Relaxed surfaces of Cd5Te4S (R3m)

Miller indices refer to the conventional cell with roughly a = 4.6 Å, c = 56.2 Å. A slab's termination, or an adsorbate's site, needn't be the most stable one. Unless it was free, the lattice is the bulk crystal's, which may come from another functional.

A (0 1 -1 17) slab (25 Cd, 5 S and 20 Te atoms), relaxed in r2SCAN+rVV10 with the first 17 atoms held:
50
Lattice="4.5173 0 0 2.2587 28.8516 0 0 0 26.3427" pbc="T T F"
Cd 2.259 17.279 11.247
Te 4.517 18.933 11.196
Cd 2.259 10.819 11.641
Te 4.517 12.473 11.59
S 4.517 6.19 12.198
Cd 2.259 4.807 12.574
Te 2.259 28.845 12.907
Cd 4.517 27.194 12.963
Te 2.259 22.388 13.306
Cd 4.517 20.734 13.358
Te 2.259 15.927 13.7
Cd 4.517 14.273 13.751
Cd 4.517 7.813 14.145
Te 2.259 9.467 14.094
S 2.259 3.184 14.701
Cd 4.517 1.801 15.078
Te 4.517 25.839 15.411
Te 4.517 6.239 7.572
S 4.517 11.897 7.645
Te 2.259 28.663 8.003
Cd 2.259 11.006 8.252
Te 2.259 22.229 8.399
Cd 2.259 4.981 8.469
Te 2.259 15.692 8.942
Cd 4.517 27.382 8.905
Cd 4.517 14.022 9.126
Cd 4.517 20.907 9.285
S 2.259 8.99 9.896
Cd 4.517 7.693 9.998
Cd 4.517 1.335 10.347
Te 2.259 3 10.42
Cd 2.259 23.692 10.764
Te 4.517 25.403 10.83
Cd 2.259 24.063 15.608
Te 4.517 19.255 15.762
Cd 2.259 17.543 16.022
Te 4.517 12.802 16.182
Cd 2.259 11.125 16.407
Te 4.517 6.347 16.557
Cd 2.259 4.715 16.763
Cd 4.517 28.167 16.801
S 4.517 0.418 17.258
Cd 4.517 21.461 17.388
Cd 4.517 15 17.838
Te 2.259 22.885 18.133
Cd 4.517 8.566 18.213
Te 2.259 16.402 18.579
Cd 4.517 2.417 18.787
Te 2.259 9.926 18.963
Te 2.259 3.753 19.46

A (0 1 -1 23) slab (25 Cd, 5 S and 20 Te atoms), relaxed in r2SCAN+rVV10 with the first 20 atoms held:
50
Lattice="4.5173 0 0 2.2587 35.2213 0 0 0 24.2902" pbc="T T F"
Cd 2.259 33.008 10.234
Te 4.517 34.653 10.419
Cd 4.517 4.238 10.763
Te 2.259 5.882 10.947
Cd 4.517 10.689 11.292
Te 2.259 12.33 11.471
S 2.259 18.566 11.65
Cd 4.517 17.143 11.826
Cd 4.517 23.226 11.757
Te 2.259 24.87 11.941
Cd 4.517 29.676 12.285
Te 2.259 31.321 12.47
Cd 2.259 0.906 12.814
Te 4.517 2.551 12.998
Cd 2.259 7.357 13.343
Te 4.517 8.999 13.522
S 4.517 15.234 13.701
Cd 2.259 19.894 13.808
Cd 2.259 13.811 13.877
Te 4.517 21.539 13.992
Te 2.259 19.544 6.984
Cd 4.517 18.194 7.632
Te 2.259 31.892 7.631
S 2.259 24.678 7.795
Te 4.517 3.137 8.18
Cd 4.517 23.725 8.332
Cd 4.517 30.481 8.297
Te 4.517 9.598 8.708
Cd 2.259 1.691 8.852
Te 4.517 15.869 9.193
Cd 2.259 8.148 9.39
Cd 2.259 26.502 9.578
Cd 2.259 20.363 9.735
Cd 2.259 14.429 9.794
S 4.517 21.614 9.785
Te 4.517 28.155 9.808
Te 4.517 27.86 14.433
Cd 2.259 26.203 14.5
Cd 4.517 4.567 14.868
Cd 2.259 32.977 14.933
Te 4.517 34.611 15.131
Cd 4.517 11.218 15.229
Cd 4.517 17.051 15.426
Te 2.259 5.888 15.744
S 2.259 12.229 15.795
Cd 4.517 23.467 15.98
Te 2.259 18.36 16.216
Cd 4.517 29.965 16.272
Te 2.259 24.708 16.891
Te 2.259 31.2 17.17

A (0 1 -1 17) slab (25 Cd, 5 S and 20 Te atoms), relaxed in r2SCAN+rVV10 with the first 19 atoms held:
50
Lattice="4.5173 0 0 2.2587 28.8516 0 0 0 26.5569" pbc="T T F"
Cd 2.259 16.831 11.072
Te 4.517 12.017 11.405
Cd 2.259 10.366 11.462
Te 4.517 5.56 11.804
Cd 2.259 3.906 11.856
Cd 4.517 26.297 12.249
Te 2.259 27.951 12.198
Cd 4.517 19.837 12.643
Te 2.259 21.491 12.592
S 2.259 15.208 13.199
Cd 4.517 13.825 13.576
Te 2.259 9.011 13.909
Cd 4.517 7.36 13.965
Te 2.259 2.554 14.308
Cd 4.517 0.9 14.359
Te 4.517 24.945 14.701
Cd 2.259 23.291 14.753
Cd 2.259 16.831 15.147
Te 4.517 18.485 15.095
Te 4.517 5.557 7.073
Te 2.259 27.763 7.317
Cd 2.259 4.307 7.914
Cd 4.517 26.501 8.204
S 2.259 20.787 8.459
Te 2.259 15.382 8.665
Te 2.259 8.882 9.148
Cd 4.517 19.867 9.098
Cd 4.517 7.26 9.389
Cd 4.517 14.044 9.542
Cd 4.517 0.483 9.654
Te 2.259 2.132 9.69
Cd 2.259 22.767 10.007
Te 4.517 24.442 10.076
S 4.517 18.086 10.897
S 4.517 12.366 15.686
Cd 2.259 11.009 15.905
Te 4.517 6.058 16.488
Cd 2.259 4.355 16.575
Cd 4.517 20.582 16.76
Te 2.259 28.287 16.77
Cd 4.517 26.665 16.992
Cd 4.517 14.346 17.173
Te 2.259 21.997 17.389
Cd 4.517 8.625 17.662
Te 2.259 15.79 17.791
S 2.259 9.709 18.076
Cd 4.517 1.705 18.371
Cd 2.259 24.311 18.94
Te 2.259 3.065 19.101
Te 4.517 25.64 19.647
